Relaxed structures: La2Sc2Ge2N

Films of La2Sc2Ge2N with (100) faces were cut to different thicknesses. Each has the bulk's composition, and bare surfaces. Indices refer to the conventional cell of the ordered crystal (I4/mmm). The in-plane lattice was held at the bulk's, and all atoms relaxed.

The (100) surface of La2Sc2Ge2N (I4/mmm), 4.4 Å film, relaxed in r2SCAN:
14
Lattice="16.0071 0 0 0 4.4014 0 0 0 15.1777" pbc="T T F"
Sc 8.004 0 6.352
La 5.34 2.201 6.409
N 8.004 2.201 6.375
La 10.667 2.201 6.409
Sc 0 0 6.679
Ge 2 2.201 6.872
Ge 14.007 2.201 6.872
Ge 6.004 0 8.306
Ge 10.003 0 8.306
Sc 8.004 2.201 8.498
N 0 0 8.803
La 2.664 0 8.769
La 13.343 0 8.769
Sc 0 2.201 8.826

The (100) surface of La2Sc2Ge2N (I4/mmm), 4.4 Å film, relaxed in PBEsol:
14
Lattice="15.8041 0 0 0 4.3553 0 0 0 15.1777" pbc="T T F"
Sc 7.902 0 6.387
La 5.288 2.178 6.449
N 7.902 2.178 6.401
La 10.516 2.178 6.449
Sc 0 0 6.637
Ge 1.969 2.178 6.833
Ge 13.835 2.178 6.833
Ge 5.933 0 8.344
Ge 9.871 0 8.344
Sc 7.902 2.178 8.541
La 2.614 0 8.728
La 13.19 0 8.728
N 0 0 8.776
Sc 0 2.178 8.791

The (100) surface of La2Sc2Ge2N (I4/mmm), 6.5 Å film, relaxed in r2SCAN:
21
Lattice="16.0071 0 0 0 4.4014 0 0 0 17.3554" pbc="T T F"
Sc 0 0 6.523
Sc 8.004 0 6.458
La 5.364 2.201 6.466
N 8.004 2.201 6.524
La 10.643 2.201 6.466
Ge 1.994 2.201 6.602
Ge 14.013 2.201 6.602
N 0 0 8.678
La 2.671 0 8.678
Ge 6.018 0 8.678
Ge 9.989 0 8.678
La 13.336 0 8.678
Sc 0 2.201 8.678
Sc 8.004 2.201 8.678
Sc 0 0 10.832
Ge 1.994 2.201 10.754
N 8.004 2.201 10.832
Ge 14.013 2.201 10.754
Sc 8.004 0 10.898
La 5.364 2.201 10.89
La 10.643 2.201 10.89

The (100) surface of La2Sc2Ge2N (I4/mmm), 6.5 Å film, relaxed in PBEsol:
21
Lattice="15.8041 0 0 0 4.3553 0 0 0 17.3554" pbc="T T F"
Sc 0 0 6.543
Sc 7.902 0 6.467
La 5.283 2.178 6.536
N 7.902 2.178 6.53
La 10.521 2.178 6.536
Ge 1.958 2.178 6.62
Ge 13.846 2.178 6.62
N 0 0 8.678
La 2.659 0 8.678
Ge 5.961 0 8.678
Ge 9.843 0 8.678
La 13.145 0 8.678
Sc 0 2.178 8.678
Sc 7.902 2.178 8.678
Ge 1.958 2.178 10.736
Ge 13.846 2.178 10.736
Sc 0 0 10.813
La 5.283 2.178 10.819
N 7.902 2.178 10.825
La 10.521 2.178 10.819
Sc 7.902 0 10.888

The (100) surface of La2Sc2Ge2N (I4/mmm), 8.7 Å film, relaxed in r2SCAN:
28
Lattice="16.0071 0 0 0 4.4014 0 0 0 19.5331" pbc="T T F"
Sc 8.004 0 6.341
La 5.39 2.201 6.356
N 8.004 2.201 6.362
La 10.617 2.201 6.356
Sc 0 0 6.606
Ge 1.986 2.201 6.755
Ge 14.021 2.201 6.755
Ge 6.011 0 8.446
Ge 9.996 0 8.446
Sc 8.004 2.201 8.574
La 2.677 0 8.727
La 13.33 0 8.727
Sc 0 2.201 8.742
N 0 0 8.807
N 8.004 2.201 10.727
Sc 8.004 0 10.791
La 5.326 2.201 10.806
La 10.681 2.201 10.806
Sc 0 0 10.959
Ge 1.993 2.201 11.087
Ge 14.014 2.201 11.087
Ge 6.017 0 12.778
Ge 9.99 0 12.778
Sc 8.004 2.201 12.927
N 0 0 13.171
La 2.613 0 13.177
La 13.394 0 13.177
Sc 0 2.201 13.192

The (100) surface of La2Sc2Ge2N (I4/mmm), 8.7 Å film, relaxed in PBEsol:
28
Lattice="15.8041 0 0 0 4.3553 0 0 0 19.5331" pbc="T T F"
Sc 7.902 0 6.366
La 5.308 2.178 6.42
N 7.902 2.178 6.361
La 10.496 2.178 6.42
Sc 0 0 6.65
Ge 1.973 2.178 6.793
Ge 13.832 2.178 6.793
Ge 5.949 0 8.457
Ge 9.855 0 8.457
Sc 7.902 2.178 8.578
N 0 0 8.821
La 2.66 0 8.775
La 13.144 0 8.775
Sc 0 2.178 8.765
N 7.902 2.178 10.712
Sc 7.902 0 10.768
La 5.242 2.178 10.758
La 10.562 2.178 10.758
Sc 0 0 10.955
Ge 1.953 2.178 11.076
Ge 13.851 2.178 11.076
Ge 5.93 0 12.74
Ge 9.875 0 12.74
Sc 7.902 2.178 12.883
La 2.594 0 13.113
La 13.21 0 13.113
N 0 0 13.172
Sc 0 2.178 13.167

The (100) surface of La2Sc2Ge2N (I4/mmm), 10.9 Å film, relaxed in r2SCAN:
35
Lattice="16.0071 0 0 0 4.4014 0 0 0 21.7108" pbc="T T F"
Sc 8.004 0 6.45
La 5.401 2.201 6.408
La 10.606 2.201 6.408
Sc 0 0 6.473
N 8.004 2.201 6.48
Ge 2.001 2.201 6.6
Ge 14.006 2.201 6.6
N 0 0 8.649
La 2.655 0 8.613
Ge 6.019 0 8.609
Ge 9.988 0 8.609
La 13.352 0 8.613
Sc 0 2.201 8.627
Sc 8.004 2.201 8.66
Sc 0 0 10.855
Sc 8.004 0 10.855
Ge 1.997 2.201 10.855
La 5.335 2.201 10.855
N 8.004 2.201 10.855
La 10.672 2.201 10.855
Ge 14.01 2.201 10.855
N 0 0 13.061
La 2.655 0 13.098
Ge 6.019 0 13.102
Ge 9.988 0 13.102
La 13.352 0 13.098
Sc 0 2.201 13.084
Sc 8.004 2.201 13.051
Ge 2.001 2.201 15.11
Ge 14.006 2.201 15.11
Sc 0 0 15.238
N 8.004 2.201 15.231
Sc 8.004 0 15.261
La 5.401 2.201 15.303
La 10.606 2.201 15.303

The (100) surface of La2Sc2Ge2N (I4/mmm), 10.9 Å film, relaxed in PBEsol:
35
Lattice="15.8041 0 0 0 4.3553 0 0 0 21.7108" pbc="T T F"
Sc 0 0 6.527
Sc 7.902 0 6.5
La 5.324 2.178 6.493
N 7.902 2.178 6.493
La 10.48 2.178 6.493
Ge 1.981 2.178 6.653
Ge 13.824 2.178 6.653
Ge 5.952 0 8.623
Ge 9.852 0 8.623
N 0 0 8.67
La 2.648 0 8.668
La 13.156 0 8.668
Sc 0 2.178 8.662
Sc 7.902 2.178 8.69
Sc 0 0 10.855
Sc 7.902 0 10.855
Ge 1.966 2.178 10.855
La 5.268 2.178 10.855
N 7.902 2.178 10.855
La 10.536 2.178 10.855
Ge 13.838 2.178 10.855
N 0 0 13.041
La 2.648 0 13.043
La 13.156 0 13.043
Sc 0 2.178 13.048
Sc 7.902 2.178 13.021
Ge 5.952 0 13.088
Ge 9.852 0 13.088
Ge 1.981 2.178 15.058
Ge 13.824 2.178 15.058
Sc 0 0 15.184
Sc 7.902 0 15.211
La 5.324 2.178 15.218
N 7.902 2.178 15.218
La 10.48 2.178 15.218
